Relaxed structures: Ibam Ba2ZnSb2(110) on I-42d CuInSe2(101)

2 cells of Ba2ZnSb2(110) on 3 of CuInSe2(101), with [001] along [11-1]; the film is strained by +1.9% and −0.3% in the plane and −0.3% along its normal. The learned potential PET-MAD placed the film on the substrate, for up to three pairs of terminations. DFT then relaxed up to 6 Å on each side of the interface, with the rest of the substrate held and the rest of the film rigid, and the same atoms of each slab alone.

The interface (32 Ba, 30 Cu, 30 In, 32 Sb, 60 Se and 16 Zn atoms), relaxed in r2SCAN+rVV10:
200
Lattice="-2.893 6.4874 0 -14.4651 -6.4874 0 0 0 64" pbc="T T F"
Se -12.857 -4.429 6.665
Se -9.964 2.059 6.665
Se -4.178 2.059 6.665
Cu -14.464 -5.808 7.439
Cu -11.571 0.68 7.439
Cu -5.785 0.68 7.439
Cu -14.17 -3.112 8.033
Cu -8.384 -3.112 8.033
Cu -5.491 3.376 8.033
Se -13.161 -0.758 8.213
Se -7.375 -0.758 8.213
Se -4.482 5.729 8.213
In -11.69 -5.101 8.857
In -8.797 1.387 8.857
In -3.011 1.387 8.857
Se -15.82 -3.203 9.671
Se -10.034 -3.203 9.671
Se -7.141 3.284 9.671
In -11.594 -1.179 10.261
In -5.808 -1.179 10.261
In -2.915 5.309 10.261
Se -13.01 -5.686 11.063
Se -10.117 0.802 11.063
Se -4.331 0.802 11.063
Cu -14.465 -3.834 11.555
Cu -8.679 -3.834 11.555
Cu -5.786 2.654 11.555
Se -13.193 -1.889 12.202
Se -7.407 -1.889 12.202
Se -4.514 4.598 12.202
Cu -14.465 0.055 12.85
Cu -8.679 0.055 12.85
Cu -2.893 0.055 12.85
Se -13.019 1.922 13.341
Se -7.233 1.922 13.341
Se -1.447 1.921 13.341
In -11.572 -2.544 14.144
In -5.786 -2.544 14.144
In -2.893 3.944 14.144
Se -15.737 -0.599 14.792
Se -9.951 -0.599 14.792
Se -4.165 -0.599 14.792
In -14.465 -5.142 15.439
In -11.572 1.345 15.439
In -5.786 1.345 15.439
Se -13.019 -3.12 16.243
Se -7.233 -3.12 16.243
Se -4.34 3.368 16.243
Cu -14.465 -1.253 16.734
Cu -8.679 -1.253 16.734
Cu -2.893 -1.253 16.734
Se -13.193 0.691 17.381
Se -7.407 0.691 17.381
Se -1.621 0.691 17.381
Cu -11.572 -3.852 18.029
Cu -8.679 2.635 18.029
Cu -2.893 2.635 18.029
Se -15.912 -1.986 18.52
Se -10.126 -1.986 18.52
Se -7.233 4.502 18.52
In -14.465 -6.451 19.323
In -11.572 0.037 19.323
In -5.786 0.037 19.323
Se -12.844 -4.506 19.971
Se -9.951 1.981 19.971
Se -4.165 1.981 19.971
In -14.465 -2.562 20.618
In -8.679 -2.562 20.618
In -5.786 3.926 20.618
Se -13.019 -0.54 21.422
Se -7.233 -0.54 21.422
Se -1.447 -0.54 21.422
Cu -11.572 -5.16 21.913
Cu -8.679 1.327 21.913
Cu -2.893 1.327 21.913
Se -10.3 -3.216 22.56
Se -7.407 3.271 22.56
Se -1.621 3.271 22.56
Cu -11.572 -1.272 23.207
Cu -5.786 -1.272 23.207
Cu -2.893 5.216 23.207
Se -15.912 0.595 23.698
Se -10.126 0.595 23.698
Se -4.34 0.595 23.698
In -14.465 -3.87 24.502
In -8.679 -3.87 24.502
In -5.786 2.617 24.502
Se -12.844 -1.926 25.149
Se -7.058 -1.926 25.149
Se -4.165 4.561 25.149
In -14.465 0.018 25.797
In -8.679 0.018 25.797
In -2.893 0.018 25.797
Se -7.281 2.07 26.539
Se -10.128 -4.46 26.633
Se -1.357 2.002 26.633
Cu -2.805 3.894 27.046
Cu -5.838 -2.598 27.104
Cu -11.661 -2.675 27.16
Se -10.449 -0.619 27.637
Se -4.585 -0.622 27.648
Se -15.991 -0.681 27.801
Cu -5.681 1.43 28.207
Cu -14.368 -5.187 28.488
Cu -11.665 1.29 28.519
Se -4.261 3.201 28.831
Se -10.199 3.196 28.866
Se -12.782 -3.508 29.209
In -8.747 -1.203 29.45
In -5.713 5.2 29.451
In -14.305 -1.436 29.672
Se -7.231 0.872 29.995
Se -1.569 0.813 30.169
Se -12.68 0.447 30.551
In -8.75 2.778 31.017
Se -16.168 -2.188 31.407
In -3.799 2.155 31.385
In -11.259 -4.078 31.483
Se -4.386 -1.589 31.51
Se -9.772 -1.953 31.724
Ba -14.207 -5.911 32.673
Ba -7.256 -0.322 32.849
Sb -14.719 -2.479 33.579
Sb -9.619 2.635 33.678
Ba -11.743 -0.669 33.837
Sb -11.302 -4.627 34.534
Ba -6.288 4.481 34.513
Sb -5.236 1.085 35.216
Zn -15.225 -0.617 35.343
Zn -7.912 1.743 35.529
Zn -13.692 -4.161 35.574
Zn -6.477 -1.204 35.91
Sb -0.511 -0.14 36.115
Sb -9.094 -0.598 36.283
Ba -2.443 2.871 36.417
Ba -11.199 2.561 36.633
Sb -13.83 -2.132 37.347
Sb -8.011 3.793 37.606
Ba -15.274 0.848 38.368
Ba -6.595 0.848 38.368
Ba -10.956 -1.093 39.219
Ba -5.17 5.394 39.219
Sb -12.351 2.154 39.975
Sb -3.672 2.154 39.975
Ba -15.029 -2.937 40.974
Ba -9.243 3.55 40.974
Sb -17.086 0.07 41.39
Sb -8.407 0.07 41.39
Zn -9.528 -2.409 41.987
Zn -10.995 0.836 42.007
Zn -2.316 0.836 42.007
Zn -3.742 4.079 41.987
Sb -12.116 -1.646 42.603
Sb -6.33 4.842 42.603
Ba -14.172 1.365 43.019
Ba -5.493 1.365 43.019
Sb -11.059 2.759 44.016
Sb -2.38 2.759 44.016
Ba -9.565 -0.484 44.773
Ba -3.779 6.003 44.773
Ba -13.926 -2.425 45.623
Ba -8.14 4.062 45.623
Sb -15.321 0.822 46.38
Sb -6.642 0.822 46.38
Ba -12.213 2.218 47.379
Ba -3.534 2.218 47.379
Sb -11.377 -1.262 47.794
Sb -5.591 5.225 47.794
Zn -12.499 -3.741 48.391
Zn -13.966 -0.496 48.411
Zn -5.286 -0.496 48.411
Zn -6.713 2.747 48.391
Sb -15.086 -2.978 49.007
Sb -9.3 3.51 49.007
Ba -17.142 0.033 49.423
Ba -8.463 0.033 49.423
Sb -14.029 1.427 50.421
Sb -5.35 1.427 50.421
Ba -12.535 -1.816 51.177
Ba -6.749 4.671 51.177
Ba -11.11 2.73 52.028
Ba -2.431 2.73 52.028
Sb -9.612 -0.496 52.743
Sb -3.826 5.991 52.743
Ba -15.13 0.921 53.845
Ba -6.45 0.921 53.845
Sb -14.315 -2.608 54.209
Sb -8.529 3.879 54.209
Zn -8.256 -1.769 54.742
Zn -9.655 1.364 54.741
Zn -0.976 1.364 54.741
Zn -2.47 4.718 54.742
Sb -12.229 2.225 55.383
Sb -3.55 2.225 55.383
Ba -11.389 -1.283 55.719
Ba -5.603 5.204 55.719
Sb -17.005 0.074 56.794
Sb -8.326 0.074 56.794
Ba -15.579 -3.178 57.354
Ba -9.793 3.31 57.354

The strained slab of Ibam Ba2ZnSb2(110) alone (32 Ba, 32 Sb and 16 Zn atoms), relaxed in r2SCAN+rVV10:
80
Lattice="-2.893 6.4874 0 -14.4651 -6.4874 0 0 0 38.4" pbc="T T F"
Ba -16.586 0.281 7.045
Ba -7.905 0.277 7.045
Sb -15.12 -2.952 7.59
Sb -9.328 3.533 7.589
Ba -12.139 -1.633 8.703
Ba -6.348 4.85 8.702
Sb -14.138 1.37 9.023
Sb -5.457 1.367 9.023
Zn -13.827 -4.281 9.644
Zn -15.24 -1.111 9.644
Zn -6.558 -1.113 9.644
Zn -8.039 2.204 9.644
Sb -9.189 -0.3 10.173
Sb -3.404 6.19 10.173
Ba -11.217 2.684 10.511
Ba -2.539 2.684 10.512
Sb -13.877 -2.403 11.664
Sb -8.089 4.083 11.663
Ba -15.271 0.86 12.371
Ba -6.592 0.86 12.371
Ba -10.953 -1.081 13.221
Ba -5.167 5.406 13.221
Sb -12.348 2.166 13.978
Sb -3.669 2.166 13.978
Ba -15.026 -2.925 14.977
Ba -9.24 3.562 14.977
Sb -17.083 0.082 15.392
Sb -8.404 0.082 15.392
Zn -9.526 -2.397 15.989
Zn -10.993 0.848 16.009
Zn -2.313 0.848 16.009
Zn -3.74 4.09 15.989
Sb -12.113 -1.634 16.605
Sb -6.327 4.853 16.605
Ba -14.169 1.377 17.021
Ba -5.49 1.377 17.021
Sb -11.056 2.771 18.019
Sb -2.377 2.771 18.019
Ba -9.562 -0.472 18.775
Ba -3.776 6.015 18.775
Ba -13.923 -2.414 19.626
Ba -8.137 4.074 19.626
Sb -15.318 0.834 20.382
Sb -6.639 0.834 20.382
Ba -12.21 2.23 21.381
Ba -3.531 2.23 21.381
Sb -11.374 -1.25 21.797
Sb -5.588 5.237 21.797
Zn -12.496 -3.729 22.394
Zn -13.963 -0.484 22.414
Zn -5.284 -0.484 22.414
Zn -6.71 2.758 22.394
Sb -15.083 -2.966 23.01
Sb -9.297 3.521 23.01
Ba -17.139 0.045 23.426
Ba -8.46 0.045 23.426
Sb -14.026 1.439 24.423
Sb -5.347 1.439 24.423
Ba -12.532 -1.804 25.18
Ba -6.746 4.683 25.18
Ba -11.107 2.742 26.03
Ba -2.428 2.742 26.03
Sb -9.609 -0.485 26.746
Sb -3.823 6.003 26.746
Ba -15.127 0.932 27.847
Ba -6.448 0.932 27.847
Sb -14.312 -2.596 28.212
Sb -8.526 3.891 28.212
Zn -8.253 -1.758 28.744
Zn -9.652 1.376 28.743
Zn -0.973 1.376 28.743
Zn -2.467 4.73 28.744
Sb -12.226 2.237 29.385
Sb -3.547 2.237 29.385
Ba -11.386 -1.271 29.722
Ba -5.6 5.216 29.722
Sb -17.002 0.086 30.796
Sb -8.323 0.086 30.796
Ba -15.576 -3.166 31.356
Ba -9.79 3.321 31.356

The interface (32 Ba, 30 Cu, 30 In, 32 Sb, 60 Se and 16 Zn atoms), relaxed in r2SCAN+rVV10:
200
Lattice="-2.893 6.4874 0 -14.4651 -6.4874 0 0 0 64.8" pbc="T T F"
Se -13.08 -0.687 6.855
Se -7.294 -0.687 6.855
Se -4.401 5.8 6.855
Se -15.65 -3.128 8.023
Se -9.864 -3.128 8.023
Se -6.971 3.359 8.023
In -14.028 1.174 8.231
In -8.242 1.174 8.231
In -2.456 1.174 8.231
In -11.549 -1.331 8.798
In -5.763 -1.331 8.798
In -2.87 5.156 8.798
Se -13.145 -5.708 9.759
Se -10.252 0.78 9.759
Se -4.466 0.78 9.759
Cu -14.609 -3.773 10.08
Cu -8.823 -3.773 10.08
Cu -5.93 2.715 10.08
Se -13.173 -1.92 10.793
Se -7.387 -1.92 10.793
Se -4.494 4.567 10.793
Cu -14.447 0.029 11.422
Cu -8.661 0.029 11.422
Cu -2.875 0.029 11.422
Se -13.031 1.921 11.95
Se -7.245 1.921 11.95
Se -1.458 1.921 11.95
In -11.572 -2.544 12.744
In -5.786 -2.544 12.744
In -2.893 3.944 12.744
Se -15.737 -0.599 13.392
Se -9.951 -0.599 13.392
Se -4.165 -0.599 13.392
In -14.465 -5.142 14.039
In -11.572 1.345 14.039
In -5.786 1.345 14.039
Se -13.019 -3.12 14.843
Se -7.233 -3.12 14.843
Se -4.34 3.368 14.843
Cu -14.465 -1.253 15.334
Cu -8.679 -1.253 15.334
Cu -2.893 -1.253 15.334
Se -13.193 0.691 15.981
Se -7.407 0.691 15.981
Se -1.621 0.691 15.981
Cu -11.572 -3.852 16.628
Cu -8.679 2.635 16.628
Cu -2.893 2.635 16.628
Se -15.912 -1.986 17.119
Se -10.126 -1.986 17.119
Se -7.233 4.502 17.119
In -14.465 -6.451 17.923
In -11.572 0.037 17.923
In -5.786 0.037 17.923
Se -12.844 -4.506 18.57
Se -9.951 1.981 18.57
Se -4.165 1.981 18.57
In -14.465 -2.562 19.218
In -8.679 -2.562 19.218
In -5.786 3.926 19.218
Se -13.019 -0.54 20.021
Se -7.233 -0.54 20.021
Se -1.447 -0.54 20.021
Cu -11.572 -5.16 20.512
Cu -8.679 1.327 20.512
Cu -2.893 1.327 20.512
Se -10.3 -3.216 21.16
Se -7.407 3.271 21.16
Se -1.621 3.271 21.16
Cu -11.572 -1.272 21.807
Cu -5.786 -1.272 21.807
Cu -2.893 5.216 21.807
Se -15.912 0.595 22.298
Se -10.126 0.595 22.298
Se -4.34 0.595 22.298
In -14.465 -3.87 23.102
In -8.679 -3.87 23.102
In -5.786 2.617 23.102
Se -12.844 -1.926 23.749
Se -7.058 -1.926 23.749
Se -4.165 4.561 23.749
In -14.465 0.018 24.397
In -8.679 0.018 24.397
In -2.893 0.018 24.397
Se -10.126 -4.447 25.2
Se -7.233 2.041 25.2
Se -1.447 2.041 25.2
Cu -11.572 -2.58 25.691
Cu -5.786 -2.58 25.691
Cu -2.893 3.907 25.691
Se -16.086 -0.636 26.339
Se -10.3 -0.636 26.339
Se -4.514 -0.636 26.339
Cu -5.71 1.367 26.935
Cu -14.461 -5.172 27.013
Cu -11.618 1.26 26.987
Se -10.177 3.144 27.353
Se -13.002 -3.31 27.51
Se -4.283 3.195 27.544
In -14.537 -1.359 28.306
In -8.729 -1.398 28.288
In -2.846 -1.245 28.259
Se -7.076 0.582 28.776
Se -12.973 0.638 28.863
Se -1.304 0.759 28.988
In -8.667 2.575 29.379
In -11.673 -3.922 29.698
In -2.978 2.676 29.799
Se -4.372 -1.879 30.316
Cu -11.205 0.101 30.253
Cu -13.92 -6.094 30.408
Se -10.107 -1.935 30.46
Se -15.889 -1.802 30.53
Cu -5.539 0.4 30.474
Cu -5.785 3.07 31.142
Se -10.219 1.937 31.241
Se -13.027 -4.424 31.856
Se -4.216 1.63 31.89
Cu -8.698 -2.823 32.115
Cu -14.836 -2.987 32.391
Ba -0.743 0.143 33.446
Ba -9.115 0.258 33.63
Sb -1.965 3.532 34.308
Sb -7.734 -2.781 34.388
Ba -10.936 -4.252 34.939
Ba -5.036 2.185 35.24
Sb -11.748 -0.758 35.55
Sb -3.065 -0.842 35.676
Zn -10.679 1.644 36.243
Zn -1.86 1.614 36.23
Zn -9.237 -1.591 36.302
Zn -3.347 4.946 36.291
Sb -13.726 -5.603 36.729
Sb -8 0.933 36.852
Ba -14.582 -2.087 37.168
Ba -6.002 -2.088 37.242
Sb -9.145 -3.513 38.237
Sb -3.267 2.979 38.21
Ba -10.581 -0.254 38.989
Ba -1.902 -0.254 38.989
Ba -12.005 -4.801 39.839
Ba -6.219 1.687 39.839
Sb -13.503 -1.56 40.596
Sb -4.824 -1.56 40.596
Ba -7.932 -2.957 41.594
Ba -2.146 3.531 41.594
Sb -14.554 -5.964 42.01
Sb -8.768 0.524 42.01
Zn -13.433 -3.485 42.607
Zn -14.859 -0.242 42.627
Zn -6.18 -0.242 42.627
Zn -7.646 3.002 42.607
Sb -10.845 -4.248 43.223
Sb -5.059 2.239 43.223
Ba -11.682 -0.771 43.639
Ba -3.003 -0.771 43.639
Sb -14.795 -2.166 44.636
Sb -6.116 -2.166 44.636
Ba -13.397 -5.41 45.393
Ba -7.61 1.078 45.393
Ba -9.035 -3.469 46.244
Ba -3.249 3.019 46.244
Sb -10.533 -0.228 47
Sb -1.854 -0.228 47
Ba -13.641 -1.625 47.999
Ba -4.962 -1.625 47.999
Sb -11.584 -4.632 48.415
Sb -5.798 1.856 48.415
Zn -10.463 -2.153 49.012
Zn -11.889 1.09 49.032
Zn -3.21 1.09 49.032
Zn -4.676 4.335 49.012
Sb -7.875 -2.916 49.628
Sb -2.089 3.571 49.628
Ba -14.498 -5.927 50.044
Ba -8.712 0.561 50.044
Sb -11.825 -0.834 51.041
Sb -3.146 -0.834 51.041
Ba -10.426 -4.078 51.798
Ba -4.64 2.41 51.798
Ba -14.744 -2.136 52.648
Ba -6.065 -2.137 52.648
Sb -13.35 -5.397 53.364
Sb -7.564 1.09 53.364
Ba -10.725 -0.327 54.465
Ba -2.046 -0.327 54.465
Sb -8.646 -3.286 54.829
Sb -2.86 3.202 54.829
Zn -14.705 -4.124 55.362
Zn -16.199 -0.77 55.361
Zn -7.52 -0.77 55.361
Zn -8.919 2.363 55.362
Sb -13.626 -1.631 56.003
Sb -4.946 -1.631 56.003
Ba -11.572 -4.611 56.34
Ba -5.786 1.877 56.34
Sb -14.635 -5.968 57.414
Sb -8.849 0.52 57.414
Ba -16.061 -2.716 57.974
Ba -7.382 -2.716 57.974
